Relaxed point defects in K3NpMo2O10 (P-1)

Each is one defect in a periodic cell, named by the atoms that it adds and removes. Nearby atoms may have rearranged, and its site needn't be the most stable one. Unless it was free, the lattice is the bulk crystal's, which may come from another functional.

One O vacancy (K18Mo12Np6O59, net moment 2 μB), relaxed in r2SCAN:
95
Lattice="10.0066 -7.4697 -0.057 3.9866 6.8611 10.282 11.8329 -15.515 10.1581" pbc="T T T"
O 3.03 -2.38 1.046
O 5.509 -4.569 1.269
O 8.028 -5.73 1.473
O 11.09 -7.603 1.694
Np 11.365 -9.164 2.624
O 11.561 -10.777 3.492
O 3.598 -0.958 3.485
O 8.919 -3.498 3.609
K 6.805 -5.011 4.085
Mo 5.179 -1.106 4.279
O 14.232 -12.977 4.729
O 11.631 -5.558 4.697
O 11.07 -8.37 4.95
O 5.472 0.357 5.241
O 8.163 -7.304 5.269
O 5.148 -2.514 5.311
Mo 14.083 -14.329 5.824
Mo 11.461 -6.878 5.824
K 12.592 -10.631 6.01
K 9.906 -3.372 6.039
O 15.632 -14.615 6.637
O 12.985 -7.118 6.696
O 7.637 -4.831 6.679
O 10.211 -6.412 7.015
O 12.856 -13.909 7.051
Np 7.831 -6.427 7.565
Np 5.221 1.089 7.56
K 8.704 -10.466 7.788
K 6.122 -2.976 7.756
K 3.439 4.49 7.92
O 5.513 -0.493 8.448
O 18.117 -15.45 8.453
O 11.183 -9.727 8.511
O 8.567 -2.329 8.692
O 13.741 -10.784 8.816
O 11.112 -3.431 8.924
O 16.13 -13.182 9.101
O 13.542 -5.759 9.16
K 11.125 -7.112 9.346
O 11.539 -12.526 9.407
O 8.916 -5.182 9.444
K 13.609 -14.571 9.48
Mo 12.134 -10.823 9.502
K 8.448 0.366 9.495
O 6.287 2.296 9.45
Mo 9.51 -3.485 9.609
Mo 6.858 3.993 9.616
Mo 18.949 -20.036 10.744
K 17.259 -16.497 10.828
Mo 16.302 -12.66 10.803
O 19.563 -18.351 10.93
K 14.847 -8.994 10.871
Mo 13.681 -5.266 10.872
O 16.944 -10.985 10.972
K 12.163 -1.503 10.977
O 14.217 -3.56 11.054
O 12.278 -10.175 11.161
O 9.693 -2.989 11.321
O 14.7 -12.687 11.49
O 12.074 -5.452 11.542
O 17.232 -13.827 11.73
O 14.687 -6.37 11.787
O 7.773 -0.69 11.982
K 22.319 -20.599 12.485
K 19.668 -13.107 12.493
K 17.16 -5.657 12.601
Np 20.644 -17.259 12.943
Np 17.998 -9.728 12.859
O 18.28 -16.802 13.189
O 15.614 -9.669 13.327
O 12.966 -2.28 13.393
O 18.161 -11.346 13.732
O 12.828 -9.003 13.766
O 10.189 -1.575 13.797
K 15.915 -12.834 14.322
K 13.321 -5.525 14.378
Mo 14.39 -9.262 14.566
Mo 11.731 -1.887 14.617
O 20.783 -13.754 14.752
O 17.655 -8.934 15.198
O 20.27 -16.513 15.318
O 14.786 -7.79 15.471
O 14.263 -10.621 15.657
O 11.568 -3.265 15.681
Mo 20.675 -14.942 16.031
K 19.036 -11.219 16.309
O 22.246 -15.059 16.843
O 16.839 -12.792 16.89
O 14.331 -5.335 16.896
O 19.447 -14.403 17.216
Np 14.455 -6.938 17.793
O 24.664 -15.972 18.681
O 17.717 -10.375 18.875
O 20.284 -11.413 19.074
O 22.755 -13.648 19.308
